Relaxed surfaces of Ra2GeO4 (Pnma)

Miller indices refer to the conventional cell with roughly a = 8.0 Å, b = 6.2 Å, c = 10.7 Å. A slab's termination, or an adsorbate's site, needn't be the most stable one. Unless it was free, the lattice is the bulk crystal's, which may come from another functional.

A (211) slab (16 Ge, 64 O and 32 Ra atoms), relaxed in r2SCAN with the first 44 atoms held:
112
Lattice="12.3127 0 0 -5.9399 13.1229 0 0 0 28.2007" pbc="T T F"
O 1.367 1.575 11.825
Ge -0.008 2.675 11.832
O 10.868 1.627 11.885
Ge 6.149 2.438 12.151
Ra 2.792 12.927 12.319
Ra -0.394 6.303 12.403
Ra 3.171 4.421 12.486
O 0.272 8.985 12.455
O 6.101 4.138 12.605
Ra 3.202 8.702 12.574
Ra 3.581 0.196 12.741
Ra 6.767 6.82 12.657
Ge 0.224 10.685 12.909
Ge 6.38 10.448 13.228
O -4.496 11.496 13.175
O 5.006 11.548 13.235
O -0.055 3.6 13.329
O 6.186 1.409 13.572
Ra 9.327 3.568 13.635
O -2.94 7.966 13.578
O 1.661 10.938 13.927
O -1.15 11.01 13.959
O 4.553 6.342 14.242
O 1.742 6.414 14.274
Ra 0.016 0.66 14.566
O 3.157 2.82 14.629
O 6.343 9.386 14.623
O 9.398 0.629 14.872
O -1.603 5.804 14.966
O 7.899 5.856 15.025
Ge -2.977 6.904 14.973
Ge 3.179 6.666 15.292
Ra 5.762 4.033 15.46
Ra -3.364 10.531 15.544
O 3.242 0.091 15.596
Ra 0.201 8.65 15.627
O 3.131 8.367 15.745
Ra 0.232 12.93 15.715
Ra 3.797 11.049 15.797
Ra 0.611 4.425 15.882
Ge 3.194 1.791 16.049
O 10.787 2.602 16.316
Ge 9.35 1.554 16.368
O 7.976 2.654 16.376
O 1.678 11.11 8.184
O 4.767 11.068 8.314
O -2.387 13.103 8.263
Ra -0.101 5.231 8.444
O 2.078 6.85 8.362
O 9.317 4.978 8.675
Ge -2.749 11.502 8.671
O -0.12 1.653 8.837
Ge 3.202 11.296 9.017
Ra 5.966 8.945 9.134
O -1.443 10.51 9.072
Ra 2.283 2.188 9.236
O -4.251 10.954 9.237
Ra 0.327 13.061 9.3
Ra 9.833 2.41 9.417
O 3.421 4.553 9.51
Ra 0.761 9.002 9.507
O 3.153 12.97 9.649
Ra 6.216 4.631 9.682
Ge 3.071 6.28 9.68
O -1.488 7.066 9.949
Ge 9.32 6.106 10.021
O 7.888 7.142 10.043
O 4.712 6.851 10.096
Ra 6.063 12.629 10.214
O 3.117 10.189 10.431
O 0.123 3.949 10.618
O 7.495 2.187 11.039
O 2.113 6.643 11.128
O 4.696 2.154 11.157
Ra -2.903 9.368 11.411
O 0.083 11.781 11.54
O 9.252 5.226 11.555
O 6.431 9.442 11.768
O -3.028 7.91 16.433
O 6.463 12.125 16.646
O 3.32 5.571 16.661
Ra 6.305 7.984 16.79
O 4.646 2.074 17.044
O 1.29 10.708 17.073
O 1.847 2.042 17.162
O 9.22 0.279 17.583
O 0.286 7.163 17.77
Ra 9.653 4.722 17.987
O -1.309 10.501 18.105
O -4.485 10.21 18.158
Ge 6.395 11.246 18.179
O 4.891 10.285 18.251
Ge 0.332 11.072 18.521
Ra -2.814 12.72 18.519
O 0.25 4.382 18.552
Ra 2.642 8.35 18.694
O -0.018 12.799 18.69
Ra -0.49 1.819 18.784
Ra 3.076 4.291 18.9
Ra 7.06 2.041 18.965
O 7.653 6.398 18.964
O 4.846 6.842 19.129
Ra -2.563 8.406 19.067
Ge 0.201 6.055 19.183
O 9.463 2.576 19.364
Ge 6.152 5.85 19.53
O 6.399 12.373 19.526
O 1.324 10.502 19.839
Ra 3.504 12.12 19.757
O 5.79 4.249 19.938
O -1.364 6.283 19.887
O 1.725 6.242 20.017

A (210) slab (16 Ge, 64 O and 32 Ra atoms), relaxed in r2SCAN with the first 48 atoms held:
112
Lattice="10.7254 0 0 0 14.4046 0 0 0 29.7469" pbc="T T F"
O 4.476 1.267 12.413
Ra 7.467 1.298 12.366
O 0.887 8.469 12.413
Ra 8.621 8.5 12.366
Ge 6.206 4.762 12.577
Ge 9.882 11.965 12.577
O 6.968 6.331 12.818
O 9.12 13.533 12.818
Ra 9.855 4.482 13.01
Ra 6.233 11.684 13.01
Ra 0.87 0.595 13.452
Ra 4.493 7.798 13.452
O 1.605 5.948 13.644
O 3.758 13.151 13.644
Ge 4.519 0.315 13.885
Ge 0.844 7.517 13.885
O 6.249 3.81 14.049
O 9.839 11.012 14.049
Ra 3.258 3.779 14.096
Ra 2.104 10.982 14.096
O 9.92 7.155 14.445
O 6.168 14.357 14.445
O 9.12 1.775 14.529
O 6.968 8.977 14.529
O 3.758 1.177 15.217
O 1.605 8.38 15.217
O 0.806 3 15.302
O 4.557 10.202 15.302
O 4.476 6.344 15.698
Ra 7.467 6.375 15.65
O 0.887 13.547 15.698
Ra 8.621 13.577 15.65
Ge 9.882 2.637 15.862
Ge 6.206 9.84 15.862
O 9.12 4.206 16.102
O 6.968 11.408 16.102
Ra 6.233 2.357 16.295
Ra 9.855 9.559 16.295
Ra 0.87 5.673 16.736
Ra 4.493 12.875 16.736
O 3.758 3.823 16.929
O 1.605 11.026 16.929
Ge 4.519 5.392 17.17
Ge 0.844 12.594 17.17
O 9.839 1.685 17.334
O 6.249 8.887 17.334
Ra 2.104 1.654 17.381
Ra 3.258 8.857 17.381
O 8.443 5.979 8.371
O 7.645 13.181 8.371
O 4.908 0.26 8.954
O 0.454 7.462 8.954
Ra 8.864 3.538 9.143
Ra 7.225 10.74 9.143
O 0.953 3.509 9.325
Ge 9.552 6.953 9.326
O 4.41 10.711 9.325
Ge 6.536 14.155 9.326
O 7.507 1.194 9.683
O 8.581 8.396 9.683
Ra 6.295 6.723 9.944
Ra 9.793 13.925 9.944
Ra 4.301 2.474 10.189
Ra 1.062 9.676 10.189
O 1.725 0.837 10.408
O 3.638 8.039 10.408
Ge 0.944 2.397 10.658
Ra 1.883 5.892 10.693
Ge 4.419 9.599 10.658
Ra 3.48 13.094 10.693
O 9.754 5.986 10.843
O 6.334 13.188 10.843
O 10.009 2.017 11.201
O 6.991 3.951 11.204
O 6.079 9.22 11.201
O 9.097 11.153 11.204
O 1.672 3.224 12.034
O 4.571 5.131 11.959
O 3.69 10.426 12.034
O 0.791 12.333 11.959
O 9.053 6.93 17.713
O 7.035 14.133 17.713
O 6.154 5.024 17.788
O 9.934 12.226 17.788
O 4.646 0.935 18.546
O 3.734 6.204 18.542
O 0.717 8.137 18.546
O 1.628 13.406 18.542
O 0.972 4.169 18.904
O 4.391 11.371 18.904
Ge 6.306 0.555 19.089
Ra 8.842 4.263 19.054
Ge 9.782 7.757 19.089
Ra 7.246 11.465 19.054
O 7.087 2.115 19.339
O 9.001 9.318 19.339
Ra 9.663 0.478 19.557
Ra 6.425 7.681 19.557
Ra 4.43 3.432 19.803
Ra 0.932 10.634 19.803
O 2.145 1.758 20.064
O 3.218 8.961 20.064
Ge 1.174 3.202 20.421
O 9.772 6.646 20.422
Ge 4.189 10.404 20.421
O 6.316 13.848 20.422
Ra 1.862 6.616 20.604
Ra 3.501 13.819 20.604
O 10.271 2.692 20.793
O 5.817 9.894 20.793
O 2.282 4.176 21.376
O 3.08 11.378 21.376

A (111) slab (12 Ge, 48 O and 24 Ra atoms), relaxed in r2SCAN with the first 30 atoms held:
84
Lattice="9.8889 0 0 3.6979 11.7443 0 0 0 28.939" pbc="T T F"
Ra 3.755 11.742 12.24
Ra 9.832 9.797 12.33
Ra 5.827 8.373 12.49
O 3.001 8.908 12.518
O 1.866 2.811 13.021
O 8.968 3.599 13.018
Ra 3.038 5.514 13.039
O 5.872 11.091 13.741
O 6.096 5.968 13.825
O 5.197 3.304 13.88
Ge 10.355 3.202 14.015
Ra 8.923 6.345 14.205
Ge 12.518 8.975 14.237
O 8.659 11.615 14.329
O 7.787 8.943 14.403
O 11.991 10.647 14.536
O 11.119 7.975 14.61
Ra 7.157 1.5 14.734
Ge 7.259 10.615 14.702
Ge 5.725 4.644 14.924
O 9.984 1.878 15.114
O 10.882 4.542 15.059
O 4.017 8.499 15.198
Ra 3.153 2.332 15.9
O 7.112 4.246 15.921
O 4.326 5.034 15.918
O 6.888 10.682 16.422
Ra 4.062 11.216 16.449
Ra 9.946 9.793 16.609
Ra 6.134 7.847 16.699
O 6.454 10.592 8.091
Ra 0.117 0.183 8.234
Ra 9.12 10.567 8.383
O 5.667 4.902 8.775
O 2.685 5.55 8.91
Ra 6.754 7.163 8.864
O 5.824 1.131 9.544
O 8.815 5.426 9.628
O 9.702 8.221 9.578
O 11.62 10.943 9.554
Ge 4.194 5.151 9.671
Ge 6.201 10.841 9.819
O 8.768 1.83 9.892
Ra 2.603 8.15 9.928
O 1.903 0.76 10.095
Ge 7.375 0.793 10.231
O 4.787 9.87 10.207
Ra 10.918 3.705 10.286
Ge 9.416 6.775 10.572
O 4.72 6.6 10.657
O 7.655 10.477 10.72
O 3.885 3.931 10.917
Ra 6.921 4.162 11.354
O 10.833 6.378 11.531
O 8.046 7.168 11.608
Ra 4.056 1.461 11.943
O 7.161 0.639 11.977
Ra 2.135 6.385 16.996
O 8.919 7.206 16.962
O 8.034 0.678 17.331
O 5.247 1.468 17.408
Ra 9.159 3.683 17.585
O 2.307 3.915 18.022
O 12.123 9.113 18.219
O 1.471 1.245 18.282
Ge 6.664 1.07 18.367
Ra 5.162 4.14 18.653
Ge 8.705 7.053 18.708
O 5.102 9.72 18.732
O 4.288 7.086 18.844
O 7.312 6.015 19.047
Ra 7.286 11.44 19.011
Ge 3.688 8.749 19.12
O 7.264 2.42 19.311
Ge 1.997 2.695 19.268
O 10.256 6.714 19.395
O 8.158 8.646 19.385
O 10.076 11.368 19.361
O 3.506 2.296 20.029
Ra 9.326 0.683 20.075
O 10.413 2.944 20.164
Ra 10.658 9.023 20.556
Ra 6.074 7.663 20.705
O 3.435 8.998 20.848

A (211) slab (16 Ge, 64 O and 32 Ra atoms), relaxed in r2SCAN with the first 46 atoms held:
112
Lattice="12.3127 0 0 -5.9399 13.1229 0 0 0 29.5276" pbc="T T F"
O 9.398 0.629 12.395
O -1.603 5.804 12.488
O 7.899 5.856 12.548
Ge -2.977 6.904 12.496
Ge 3.179 6.666 12.815
Ra 5.762 4.033 12.982
O 3.242 0.091 13.119
Ra 0.201 8.65 13.15
Ra -3.364 10.531 13.067
Ra 0.232 12.93 13.237
O 3.131 8.367 13.268
Ra 3.797 11.049 13.32
Ra 0.611 4.425 13.405
Ge 3.194 1.791 13.572
O 10.787 2.602 13.839
Ge 9.35 1.554 13.891
O 7.976 2.654 13.898
O -3.025 7.829 13.992
O 3.216 5.638 14.235
O 6.403 12.195 14.242
Ra 6.357 7.797 14.298
O 4.631 2.044 14.59
O 1.82 2.116 14.623
O -1.228 10.643 14.937
O 1.583 10.57 14.905
Ra 9.358 4.889 15.23
O 9.313 0.492 15.286
O 0.187 7.048 15.293
O 6.428 4.858 15.535
O 7.74 10.033 15.629
Ge 6.365 11.132 15.636
O 4.929 10.085 15.689
Ge 0.209 10.895 15.956
Ra 2.792 8.262 16.123
Ra -0.394 1.637 16.207
O 0.272 4.32 16.259
Ra -2.769 12.879 16.29
Ra 3.202 4.036 16.378
O 0.161 12.595 16.409
Ra 6.767 2.155 16.461
Ra -2.359 8.654 16.545
Ge 0.224 6.02 16.713
Ge 6.38 5.783 17.032
O 7.817 6.831 16.98
O 5.006 6.883 17.039
O 6.317 12.058 17.133
Ra 6.463 12.702 8.414
O 0.47 4.216 8.64
O 4.768 2.198 8.874
O 11.017 1.623 9.106
O 7.848 2.447 9.197
O 0.205 11.792 9.244
O 5.923 9.288 9.357
O 1.42 1.577 9.51
Ge 0.04 2.741 9.461
Ra 8.524 0.003 9.819
Ge 6.214 2.611 9.772
Ra 3.118 4.005 9.862
Ra -0.447 6.427 10.034
Ra 3.884 0.054 10.137
O 0.531 8.879 10.085
Ra 6.808 6.88 10.23
O 5.994 4.298 10.276
Ra 3.27 8.855 10.382
Ge 0.297 10.589 10.481
O -4.655 11.52 10.493
O 4.903 11.549 10.603
Ge 6.281 10.403 10.669
O -2.94 7.723 10.959
O -0.297 3.298 11.113
O 6.16 1.517 11.217
Ra 9.315 3.455 11.254
O 1.801 10.899 11.439
O -0.976 10.861 11.684
O 1.757 6.418 11.751
O 4.591 6.518 11.769
Ra 0.117 0.688 12.166
O 3.103 2.858 12.189
O 6.334 9.488 12.174
O 0.299 9.829 17.339
O 9.382 3.199 17.353
Ra 3.286 11.999 17.361
O 4.379 1.826 17.844
O -1.188 6.168 17.759
O 1.646 6.268 17.777
O 1.601 1.787 18.089
Ra 6.401 9.232 18.274
O -2.757 11.17 18.311
O 3.7 9.388 18.415
O 6.343 4.963 18.569
O 10.812 1.137 18.924
Ge 9.435 2.283 18.858
O 8.058 1.167 19.034
Ge 3.106 2.098 19.046
Ra 0.133 3.832 19.145
Ra 8.908 5.806 19.297
O -2.591 8.388 19.251
O 2.872 3.807 19.443
Ra -0.481 12.632 19.39
Ra 3.849 6.26 19.494
Ra 0.285 8.681 19.666
Ra -5.121 12.683 19.709
Ge -2.811 10.075 19.756
O 1.983 11.11 20.017
Ge 3.363 9.945 20.067
O 9.793 3.398 20.17
O 3.198 0.894 20.284
O -4.445 10.24 20.33
O 4.699 11.064 20.421
O -1.365 10.488 20.654
O 2.933 8.471 20.887
Ra 3.313 13.108 21.113

A (013) slab (16 Ge, 64 O and 32 Ra atoms), relaxed in r2SCAN with the first 48 atoms held:
112
Lattice="7.8245 0 0 0 21.0748 0 0 0 28.0783" pbc="T T F"
Ra 3.965 2.372 12.004
Ra 7.772 12.91 12.004
O 6.319 0.762 12.376
O 5.417 11.299 12.376
O 0.004 6.182 12.506
Ge 1.757 6.204 12.544
Ra 5.153 6.19 12.521
Ra 2.671 9.679 12.48
Ge 6.067 9.665 12.457
O 7.82 9.687 12.494
Ge 2.155 16.741 12.544
O 3.908 16.719 12.506
Ra 6.584 16.728 12.521
Ra 1.241 20.216 12.48
O 3.916 20.225 12.494
Ge 5.67 20.203 12.457
O 2.407 4.57 12.625
O 1.505 15.107 12.625
Ra 0.053 2.96 12.997
Ra 3.86 13.497 12.997
O 5.417 8.807 13.849
O 6.319 19.344 13.849
O 2.424 7.043 13.963
O 1.488 17.581 13.963
O 5.4 3.621 14.115
O 6.336 14.158 14.115
O 2.407 1.857 14.229
O 1.505 12.395 14.229
Ra 7.772 7.704 15.081
Ra 3.965 18.242 15.081
Ge 6.067 4.46 15.535
O 5.417 6.094 15.453
Ge 5.67 14.997 15.535
O 6.319 16.631 15.453
O 0.004 0.977 15.584
Ge 1.757 0.998 15.621
Ra 5.153 0.985 15.598
Ra 2.671 4.473 15.558
O 7.82 4.482 15.572
Ge 2.155 11.536 15.621
O 3.908 11.514 15.584
Ra 6.584 11.522 15.598
Ra 1.241 15.011 15.558
O 3.916 15.019 15.572
O 1.505 9.902 15.702
O 2.407 20.439 15.702
Ra 3.86 8.291 16.074
Ra 0.053 18.829 16.074
O 1.377 1.622 8.144
O 2.535 12.159 8.144
O 6.636 3.574 8.238
O 5.101 14.112 8.238
Ra 1.392 4.005 9.082
Ra 4.017 7.513 9.108
Ra 2.521 14.543 9.082
Ra 7.719 18.05 9.108
O 3.977 4.781 9.205
O 7.76 15.318 9.205
Ge 2.141 0.737 9.427
Ra 6.578 1.191 9.37
Ge 5.731 4.553 9.356
O 6.359 6.219 9.414
Ge 1.771 11.274 9.427
Ra 5.158 11.729 9.37
Ge 6.006 15.09 9.356
O 5.378 16.756 9.414
O 3.892 0.58 9.528
O 0.021 11.118 9.528
O 2.503 9.668 9.623
O 1.409 20.205 9.623
Ra 0.101 8.226 10.071
Ra 3.811 18.764 10.071
O 1.52 1.673 10.863
O 6.071 3.725 10.907
O 2.392 12.21 10.863
O 5.666 14.262 10.907
O 5.437 8.791 11.028
O 6.3 19.328 11.028
O 2.402 7.09 11.146
O 1.51 17.627 11.146
O 5.423 3.574 16.932
O 6.314 14.112 16.932
O 2.388 1.873 17.05
O 1.524 12.411 17.05
O 1.754 6.939 17.171
O 6.304 8.991 17.216
O 2.159 17.476 17.171
O 5.432 19.528 17.216
Ra 7.723 2.438 18.007
Ra 4.014 12.975 18.007
O 5.322 0.996 18.456
O 6.415 11.533 18.456
O 3.933 10.084 18.55
O 7.804 20.621 18.55
O 1.466 4.445 18.664
Ge 2.094 6.111 18.723
Ra 1.246 9.473 18.708
Ge 5.684 9.927 18.651
O 2.447 14.983 18.664
Ge 1.818 16.648 18.723
Ra 2.666 20.01 18.708
Ge 6.053 20.465 18.651
O 3.847 5.883 18.873
O 0.065 16.42 18.873
Ra 3.807 3.151 18.97
Ra 6.433 6.659 18.996
Ra 0.105 13.689 18.97
Ra 5.304 17.196 18.996
O 1.189 7.09 19.841
O 2.724 17.627 19.841
O 6.447 9.042 19.934
O 5.29 19.579 19.934

A (011) slab (8 Ge, 32 O and 16 Ra atoms), relaxed in r2SCAN with the first 28 atoms held:
56
Lattice="7.8245 0 0 0 12.3127 0 0 0 25.8885" pbc="T T F"
O 6.319 2.915 11.043
O 5.417 9.071 11.043
Ge 2.155 0.008 11.213
O 0.004 6.126 11.192
Ra 5.153 6.141 11.2
Ge 1.757 6.164 11.213
O 3.908 12.283 11.192
Ra 6.584 12.297 11.2
O 1.488 1.444 12.023
O 2.424 7.601 12.023
O 2.407 4.79 12.1
O 1.505 10.946 12.1
Ra 3.965 2.576 12.661
Ra 7.772 8.732 12.661
Ra 0.053 3.581 13.228
Ra 3.86 9.737 13.228
O 6.319 1.367 13.788
O 5.417 7.523 13.788
O 5.4 4.712 13.865
O 6.336 10.868 13.865
Ra 1.241 0.016 14.689
O 3.916 0.03 14.697
Ge 6.067 6.149 14.675
Ra 2.671 6.172 14.689
O 7.82 6.186 14.697
Ge 5.67 12.305 14.675
O 2.407 3.242 14.845
O 1.505 9.398 14.845
Ra 4.058 0.294 8.176
Ra 7.679 6.45 8.176
O 6.683 4.177 8.585
O 5.053 10.333 8.585
O 6.307 1.336 8.792
O 5.43 7.492 8.792
O 3.98 2.896 9.319
O 7.757 9.052 9.319
Ge 5.748 2.911 9.362
Ge 5.989 9.067 9.362
O 1.67 0.124 9.53
O 2.242 6.28 9.53
Ra 1.281 2.928 9.586
Ra 2.632 9.084 9.586
Ra 5.193 3.229 16.302
Ra 6.544 9.385 16.302
O 5.582 6.033 16.358
O 6.154 12.189 16.358
Ge 1.836 3.245 16.526
Ge 2.077 9.402 16.526
O 0.068 3.26 16.57
O 3.844 9.417 16.57
O 2.395 4.82 17.097
O 1.518 10.977 17.097
O 2.771 1.979 17.303
O 1.141 8.136 17.303
Ra 0.145 5.863 17.713
Ra 3.767 12.019 17.713

A (012) slab (12 Ge, 48 O and 24 Ra atoms), relaxed in r2SCAN with the first 30 atoms held:
84
Lattice="7.8245 0 0 0 16.165 0 0 0 27.2774" pbc="T T F"
O 7.82 14.326 11.293
O 6.336 2.859 12.033
O 0.004 10.887 11.972
Ge 1.757 10.916 12.004
Ra 5.153 10.898 11.985
Ra 3.965 7.052 12.204
O 2.407 9.328 12.395
O 1.505 1.149 12.48
O 5.417 13.72 12.791
O 6.319 5.541 12.876
Ra 0.053 7.817 13.067
O 2.424 12.01 13.238
Ra 1.241 3.971 13.287
O 3.916 3.982 13.299
Ge 5.67 3.953 13.267
O 3.908 0.543 13.978
Ge 2.155 0.571 14.011
Ra 6.584 0.554 13.991
O 5.4 8.679 14.039
Ra 7.772 12.872 14.21
O 1.505 15.148 14.402
O 2.407 6.97 14.486
O 6.319 3.375 14.797
O 5.417 11.362 14.882
Ra 3.86 13.638 15.073
O 1.488 1.666 15.245
Ra 2.671 9.791 15.293
Ge 6.067 9.773 15.273
O 7.82 9.802 15.305
O 0.004 6.363 15.985
O 2.205 13.567 7.733
O 7.654 15.284 7.929
Ge 1.488 15.052 8.131
Ra 5.102 16.151 8.076
O 6.422 7.375 8.376
Ra 3.97 11.5 8.366
O 1.279 5.567 8.543
O 6.295 10.245 8.768
O 5.687 2.152 8.888
Ra 1.172 8.047 9.04
O 3.838 8.927 8.965
O 2.42 16.143 9.056
Ge 5.576 8.641 9.205
Ra 0.009 12.189 9.293
Ra 6.378 4.867 9.366
Ge 2.055 5.059 10.014
O 5.436 13.138 10.016
O 3.805 4.968 10.13
Ra 7.79 1.33 10.283
O 2.376 11.607 10.476
O 1.389 3.524 10.576
O 5.356 15.852 10.818
O 5.927 8.44 10.932
Ra 3.881 2.222 10.959
O 1.496 6.303 11.2
Ge 6.048 14.294 11.243
Ra 2.679 14.44 11.616
Ra 5.145 6.249 15.661
Ge 1.776 6.395 16.035
O 6.328 14.386 16.078
Ra 3.943 2.302 16.318
O 1.898 12.25 16.345
O 2.468 4.837 16.46
O 6.435 1 16.702
O 5.448 9.083 16.801
Ra 0.035 3.194 16.994
O 4.02 15.721 17.148
O 2.389 7.551 17.261
Ge 5.769 15.631 17.263
Ra 1.447 15.822 17.911
Ra 7.815 8.501 17.985
Ge 2.248 12.048 18.072
O 5.404 4.546 18.222
Ra 6.653 12.642 18.238
O 3.986 11.763 18.313
O 2.137 2.372 18.389
O 1.53 10.444 18.51
O 6.546 15.122 18.735
Ra 3.854 9.189 18.911
O 1.403 13.314 18.902
Ge 6.337 5.638 19.146
Ra 2.723 4.538 19.201
O 0.171 5.405 19.349
O 5.62 7.122 19.545

A (114) slab (20 Ge, 80 O and 40 Ra atoms), relaxed in r2SCAN with the first 56 atoms held:
140
Lattice="9.8889 0 0 4.9026 21.9393 0 0 0 28.9272" pbc="T T F"
O 8.626 6.805 12.319
Ra 11.753 19.274 12.321
Ge 10.025 7.829 12.617
O 6.768 17.205 12.638
O 5.294 7.704 12.731
Ra 11.151 11.242 12.67
O 9.794 1.49 12.83
Ge 14.326 21.711 12.92
O 9.594 21.549 12.967
O 11.413 6.873 13.104
O 8.093 12.067 13.05
O 13.87 17.838 13.107
Ra 9.525 4.217 13.197
Ra 12.06 15.13 13.228
Ra 2.732 1.566 13.36
Ra 5.266 12.479 13.391
O 6.699 4.629 13.538
O 3.379 9.823 13.484
O 5.824 20.797 13.482
O 10.1 17.086 13.621
Ge 5.369 16.924 13.668
O 4.997 15.206 13.758
Ra 3.641 5.454 13.918
O 9.498 8.991 13.857
O 12.926 21.431 13.95
Ge 4.766 8.866 13.971
O 6.166 9.891 14.269
Ra 7.941 19.361 14.267
O 4.928 2.631 14.658
Ra 8.055 15.1 14.66
Ge 6.327 3.655 14.957
Ra 7.453 7.068 15.009
O 3.07 13.031 14.977
O 1.596 3.53 15.07
O 10.999 19.255 15.169
O 5.896 17.375 15.306
Ge 10.628 17.537 15.259
O 7.715 2.699 15.443
O 4.395 7.893 15.389
O 10.172 13.665 15.446
Ra 5.827 0.043 15.536
Ra 8.362 10.956 15.567
Ra 11.457 8.305 15.73
Ra 13.825 19.331 15.699
O 9.57 5.649 15.823
O 12.015 16.623 15.821
O 3.001 0.455 15.877
Ge 11.56 12.75 16.007
O 6.402 12.912 15.96
O 11.188 11.032 16.097
O 5.8 4.817 16.196
Ra 9.832 1.28 16.257
Ge 1.068 4.692 16.31
O 9.228 17.257 16.289
O 2.468 5.717 16.608
Ra 4.243 15.187 16.606
O 9.429 3.643 8.227
Ra 4.846 1.926 8.683
O 6.425 4.049 8.688
O 12.453 15.696 8.704
O 4.161 12.866 8.909
Ra 12.385 20.576 8.887
Ge 7.937 3.271 9.044
O 10.991 18.4 9.044
O 2.674 3.415 9.104
O 7.633 1.517 9.172
Ra 11.219 13.33 9.247
Ge 12.219 17.228 9.501
Ra 10.519 5.473 9.637
O 13.726 18.215 9.618
Ra 0.647 1.618 10.056
Ra 4.895 15.052 10.106
O 12.305 10.953 10.165
Ge 3.928 11.849 10.295
O 10.431 21.562 10.307
O 9.003 11.912 10.423
O 3.547 5.736 10.645
O 8.414 3.772 10.729
Ge 3.255 4.007 10.656
O 2.726 0.073 10.754
O 5.175 10.792 10.918
Ra 3.235 8.495 10.95
Ra 6.349 5.615 11.086
Ra 9.077 16.703 11.104
O 11.74 16.75 11.145
Ra 5.829 19.23 11.057
O 4.665 3.101 11.2
O 10.426 8.738 11.179
O 7.193 14.221 11.281
Ge 9.037 21.113 11.309
O 13.838 21.206 11.262
Ra 7.563 9.834 11.535
O 3.427 13.126 11.512
O 8.662 19.4 11.467
Ge 8.488 13.094 11.607
O 1.84 3.726 11.685
O 9.949 14.073 11.895
Ra 6.756 1.571 12.044
Ra 4.337 10.951 16.883
O 6.047 20.389 17.032
O 9.254 8.796 17.242
Ge 7.508 21.368 17.32
Ra 3.531 2.688 17.392
O 12.569 21.335 17.415
O 7.334 15.061 17.46
Ge 6.959 13.348 17.619
O 8.803 20.241 17.646
O 10.557 3.784 17.748
O 6.429 9.421 17.727
O 12.047 13.255 17.665
Ra 4.745 6.907 17.841
O 4.256 17.711 17.782
Ra 6.919 17.758 17.823
Ra 10.167 15.231 17.87
O 5.918 1.73 18.009
Ra 7.859 4.027 17.977
O 2.679 8.75 18.198
O 8.368 12.449 18.173
O 7.547 6.786 18.283
Ge 7.839 8.515 18.271
O 2.091 0.61 18.504
Ge 7.166 0.673 18.632
O 5.565 12.899 18.62
O 8.678 1.569 18.762
Ra 11.101 19.41 18.821
Ra 10.446 10.904 18.871
Ra 10.463 7.049 19.29
O 12.16 16.246 19.309
Ge 13.666 17.233 19.426
Ra 4.777 21.131 19.68
O 8.419 9.107 19.823
O 3.461 11.004 19.755
Ge 3.156 9.251 19.884
O 5.005 16.061 19.884
Ra 3.611 13.885 20.041
O 11.836 21.595 20.018
O 4.669 8.473 20.24
Ra 6.248 10.596 20.244
O 13.432 18.766 20.224
O 11.553 8.879 20.7
